Relaxed crystal structures

Fe3GaC (Pm-3m), relaxed in OFR2:
{"group": "Pm-3m", "cell": {"a": 3.761}, "sites": [["Fe", "3c", 0, 0.5, 0.5], ["Ga", "1a", 0, 0, 0], ["C", "1b", 0.5, 0.5, 0.5]]}
